Relaxed structures from a DFT study of one Xe atom in phosphosilicate glass with one P to eight Si (modelled as Si32P4O74)

They can include metastable forms, forms that only their symmetry keeps from distorting, and reference structures, such as a clean host or a free molecule. Many lattices were held, and may come from another functional. Learned potentials proposed many of the starting structures, and made any amorphous part.

A cell of the film with one added Xe (74 O, 4 P, 32 Si and 1 Xe atoms), relaxed in r2SCAN+rVV10:
111
Lattice="11.5615 0.1275 0.0346 0.1273 11.7925 -0.2104 0.0342 -0.2102 11.7808" pbc="T T T"
O 9.364 8.537 0.401
O 5.091 10.674 0.37
O 10.014 3.291 0.464
O 1.589 10.721 0.797
O 3.604 4.044 1.037
O 10.903 6.777 1.448
Xe 1.236 2.069 1.5
O 1.402 5.426 1.542
O 5.627 8.268 1.577
Si 4.891 9.72 1.647
Si 9.633 7.776 1.787
Si 9.735 3.5 2.034
O 3.366 9.372 2.022
Si 2.927 5.092 2.075
O 8.273 4.164 2.174
O 3.784 6.454 2.185
O 8.438 6.82 2.254
Si 2.022 10.223 2.26
P 0.141 5.759 2.423
O 10.87 4.548 2.569
O 6.199 5.75 2.634
Si 5.228 7.047 2.601
O 7.878 10.572 2.559
O 9.8 2.097 2.816
Si 7.772 5.515 2.92
O 0.89 9.292 2.912
O 5.367 10.672 2.899
O 9.957 8.712 3.04
O 10.602 11.265 2.983
O 2.343 11.467 3.242
O 2.721 4.476 3.526
P 6.795 10.858 3.487
Si 11.003 9.798 3.568
O 0.402 6.341 3.73
Si 10.299 0.938 3.839
O 5.306 7.749 4.06
O 6.646 0.529 4.262
O 0.204 1.192 4.36
O 2.716 2.094 4.421
Si 1.78 0.786 4.527
O 8.148 5.328 4.482
Si 2.42 3.625 4.847
O 6.739 9.95 4.769
O 9.179 0.849 5.018
O 7.472 2.889 5.165
O 11.058 9.843 5.19
Si 7.655 1.299 5.29
Si 5.849 8.663 5.265
O 0.928 3.728 5.46
Si 8.346 4.193 5.636
O 9.897 3.73 5.73
O 1.942 9.146 5.846
O 3.471 4.163 5.944
O 1.977 0.257 6.033
O 3.364 6.848 6.125
O 4.572 9.167 6.117
O 6.88 7.828 6.169
Si 0.479 9.541 6.437
Si 11.294 3.39 6.495
Si 3.195 8.411 6.542
O 7.131 0.777 6.765
Si 3.656 5.447 6.889
O 11.535 1.861 6.995
O 7.729 4.82 6.987
Si 1.024 0.559 7.315
O 0.439 10.905 7.34
O 5.17 5.388 7.422
O 9.229 7.618 7.353
O 11.636 8.467 7.474
Si 7.669 7.934 7.57
O 11.346 4.272 7.828
O 8.743 2.321 7.912
P 7.721 1.3 8.119
Si 6.64 5.337 8.06
O 2.599 5.364 8.103
O 2.959 8.527 8.128
O 7.517 9.389 8.219
Si 10.468 7.832 8.371
O 2.015 1.024 8.512
O 7.041 6.822 8.562
O 8.135 0.023 8.887
O 6.488 1.834 8.948
O 10.887 6.463 9.076
Si 11.192 4.908 9.27
O 6.634 4.432 9.384
Si 7.523 10.519 9.352
O 10.062 8.785 9.596
Si 2.41 5.433 9.697
Si 2.709 8.47 9.711
O 5.998 10.829 9.697
Si 2.353 0.845 10.079
Si 6.646 3.009 10.095
O 9.953 4.241 10.11
O 1.019 4.679 10.072
O 10.263 1.69 10.172
O 2.39 6.968 10.191
O 1.473 9.398 10.176
O 3.655 11.577 10.164
O 3.666 4.703 10.39
O 4.099 8.987 10.363
Si 4.719 10.466 10.586
O 1.023 0.203 10.729
O 2.876 2.245 10.708
O 8.286 10.191 10.725
P 9.63 2.849 10.767
O 8.056 2.813 10.881
Si 9.674 9.418 11.024
O 5.418 2.866 11.121
Si 0.869 10.545 11.158
Si 3.883 3.378 11.281
O 10.863 10.415 11.453

A cell of the film with one added Xe (74 O, 4 P, 32 Si and 1 Xe atoms), relaxed in r2SCAN+rVV10:
111
Lattice="11.5615 0.1275 0.0346 0.1273 11.7925 -0.2104 0.0342 -0.2102 11.7808" pbc="T T T"
O 9.931 3.356 0.438
O 9.397 8.481 0.43
O 5.149 10.642 0.357
O 1.546 10.693 0.747
O 3.632 3.945 1.046
Xe 1.218 2.046 1.456
O 1.442 5.352 1.549
O 10.953 6.72 1.466
O 5.667 8.243 1.578
Si 4.925 9.69 1.631
Si 9.66 7.691 1.798
O 3.381 9.352 1.934
Si 9.764 3.473 2.063
Si 2.98 5.039 2.054
O 3.83 6.409 2.104
Si 2.035 10.193 2.196
O 8.297 4.076 2.322
P 0.192 5.71 2.439
O 8.492 6.765 2.369
O 10.909 4.504 2.605
O 6.228 5.707 2.639
Si 5.259 7.003 2.572
O 7.894 10.557 2.58
O 9.871 2.026 2.746
O 0.933 9.258 2.892
O 5.377 10.644 2.894
O 10.635 11.208 2.927
Si 7.788 5.466 2.984
O 10 8.657 3.028
O 2.385 11.438 3.167
O 2.833 4.46 3.526
Si 11.035 9.75 3.536
P 6.801 10.818 3.504
O 0.478 6.296 3.74
Si 10.342 0.875 3.789
O 5.288 7.693 4.041
O 6.655 0.472 4.325
O 0.244 1.115 4.328
O 2.752 2.049 4.364
Si 1.826 0.735 4.475
O 8.102 5.289 4.567
Si 2.448 3.576 4.8
O 6.732 9.884 4.762
O 9.226 0.807 4.968
O 7.499 2.816 5.239
Si 5.833 8.602 5.248
O 11.062 9.817 5.159
Si 7.712 1.227 5.318
O 0.92 3.669 5.312
O 9.919 3.678 5.74
Si 8.365 4.133 5.68
O 1.923 9.103 5.824
O 2.041 0.201 5.98
O 3.419 4.088 5.978
O 3.304 6.798 6.069
O 4.553 9.108 6.093
O 6.862 7.778 6.161
Si 11.357 3.358 6.43
Si 0.465 9.506 6.414
Si 3.172 8.357 6.509
O 7.293 0.676 6.813
Si 3.676 5.419 6.837
O 0.066 1.715 6.924
O 7.803 4.712 7.077
O 5.24 5.403 7.199
Si 1.09 0.512 7.258
O 9.203 7.598 7.335
O 0.456 10.886 7.294
O 11.605 8.451 7.466
Si 7.642 7.896 7.565
O 11.524 4.281 7.727
O 8.961 2.153 8.01
Si 6.62 5.302 8.007
O 2.74 5.375 8.142
O 2.952 8.472 8.099
P 7.864 1.21 8.173
O 7.46 9.346 8.221
Si 10.445 7.782 8.353
O 2.07 0.938 8.478
O 7.026 6.769 8.547
O 6.599 1.789 8.917
O 8.202 -0.066 8.988
O 10.865 6.391 9.015
Si 11.28 4.859 9.183
O 6.409 4.388 9.304
Si 7.494 10.45 9.379
O 10.037 8.701 9.601
Si 2.471 5.449 9.718
Si 2.705 8.472 9.683
O 5.977 10.853 9.68
O 10.147 3.951 9.925
Si 6.59 2.991 10.036
O 1.073 4.69 10.034
Si 2.329 0.828 10.066
O 1.462 9.41 10.113
O 2.402 6.982 10.209
O 4.088 9.009 10.328
O 3.622 11.591 10.262
O 3.687 4.715 10.468
Si 4.716 10.474 10.594
O 0.946 0.209 10.667
O 2.811 2.261 10.654
O 8.036 2.929 10.781
O 8.221 10.052 10.753
Si 9.645 9.332 11.028
O 5.372 2.75 11.056
P 9.171 3.96 11.135
Si 0.827 10.53 11.105
Si 3.867 3.331 11.271
O 10.817 10.393 11.379
O 8.697 5.282 11.523
